Relaxed structures from a DFT study of gaseous SiCl2(OtBu); name: (tert-butoxo)dichlorosilicon

They can include metastable forms and fragments. An ion may have rearranged or come apart. Learned potentials proposed many of the starting structures.

The neutral form of SiCl2(OtBu) (4 C, 2 Cl, 9 H, 1 O and 1 Si atoms, doublet), relaxed in ωB97X-D3(BJ):
17
pbc="F F F"
Si 1.957 0.039 -1.546
Cl 0.857 -0.276 -3.267
Cl 3.331 1.506 -1.932
C -0.119 -1.489 0.195
C -0.138 0.036 0.304
C -0.062 0.48 1.763
C -1.363 0.628 -0.391
O 1.039 0.593 -0.334
H 0.794 -1.899 0.654
H -0.166 -1.812 -0.857
H -0.989 -1.917 0.718
H -0.944 0.125 2.318
H 0.842 0.074 2.241
H -0.025 1.578 1.824
H -1.331 1.727 -0.344
H -2.285 0.282 0.102
H -1.397 0.324 -1.448

The cation of SiCl2(OtBu) (4 C, 2 Cl, 9 H, 1 O and 1 Si atoms, charge +1, singlet), relaxed in ωB97X-D3(BJ):
17
pbc="F F F"
Si 1.751 0.504 -1.717
Cl 1.009 -0.376 -3.299
Cl 3.46 1.421 -1.919
C -0.136 -1.521 0.224
C -0.185 -0.007 0.343
C -0.064 0.478 1.777
C -1.356 0.618 -0.396
O 1.075 0.517 -0.33
H 0.774 -1.924 0.692
H -0.189 -1.849 -0.826
H -1.003 -1.95 0.748
H -0.944 0.14 2.343
H 0.835 0.067 2.257
H -0.025 1.576 1.819
H -1.302 1.716 -0.364
H -2.293 0.312 0.092
H -1.404 0.279 -1.443

The anion of SiCl2(OtBu) (4 C, 2 Cl, 9 H, 1 O and 1 Si atoms, charge -1, singlet), relaxed in ωB97X-D3(BJ):
17
pbc="F F F"
Si -0.228 1.423 -2.331
Cl 1.887 0.685 -2.606
Cl -1.197 -0.359 -3.301
C 1.213 0.555 0.915
C -0.118 0.124 0.283
C -1.235 0.17 1.333
C -0.001 -1.294 -0.285
O -0.474 1.076 -0.709
H 1.123 1.581 1.309
H 1.492 -0.119 1.744
H 2.009 0.543 0.158
H -2.194 -0.111 0.87
H -1.027 -0.522 2.167
H -1.333 1.192 1.735
H -0.955 -1.612 -0.729
H 0.274 -1.997 0.521
H 0.764 -1.335 -1.072

The neutral form of SiCl(OtBu) (4 C, 1 Cl, 9 H, 1 O and 1 Si atoms, singlet), relaxed in ωB97X-D3(BJ):
16
pbc="F F F"
Si -1.478 1.449 2.002
Cl -1.914 2.787 0.413
C 0.802 -1.453 0.505
C 0.072 -0.165 0.128
C -1.014 -0.437 -0.911
C 1.058 0.9 -0.35
O -0.556 0.297 1.349
H 0.089 -2.199 0.888
H 1.312 -1.876 -0.375
H 1.552 -1.255 1.285
H -0.563 -0.852 -1.826
H -1.739 -1.169 -0.521
H -1.548 0.486 -1.174
H 0.536 1.832 -0.609
H 1.798 1.114 0.437
H 1.595 0.541 -1.241

The cation of SiCl(OtBu) (4 C, 1 Cl, 9 H, 1 O and 1 Si atoms, charge +1, doublet), relaxed in ωB97X-D3(BJ):
16
pbc="F F F"
Si 0.048 -2.259 1.401
Cl 0.343 -4.199 1.182
C -1.161 0.254 -1.091
C 0.002 0.152 -0.119
C -0.279 0.825 1.216
C 1.329 0.57 -0.728
O 0.152 -1.332 0.153
H -0.956 -0.317 -2.008
H -2.095 -0.109 -0.638
H -1.302 1.31 -1.367
H 0.556 0.676 1.921
H -1.217 0.453 1.661
H -0.394 1.909 1.068
H 2.158 0.429 -0.018
H 1.28 1.638 -0.988
H 1.537 0.001 -1.645

The anion of SiCl(OtBu) (4 C, 1 Cl, 9 H, 1 O and 1 Si atoms, charge -1, doublet), relaxed in ωB97X-D3(BJ):
16
pbc="F F F"
Si -0.979 1.715 2.06
Cl -2.082 2.756 0.337
C 0.79 -1.47 0.495
C 0.025 -0.182 0.156
C -1.005 -0.46 -0.948
C 1.012 0.898 -0.306
O -0.667 0.199 1.333
H 0.086 -2.236 0.86
H 1.322 -1.867 -0.386
H 1.523 -1.272 1.293
H -0.515 -0.811 -1.873
H -1.713 -1.232 -0.607
H -1.573 0.456 -1.162
H 0.478 1.829 -0.546
H 1.736 1.121 0.494
H 1.561 0.557 -1.201
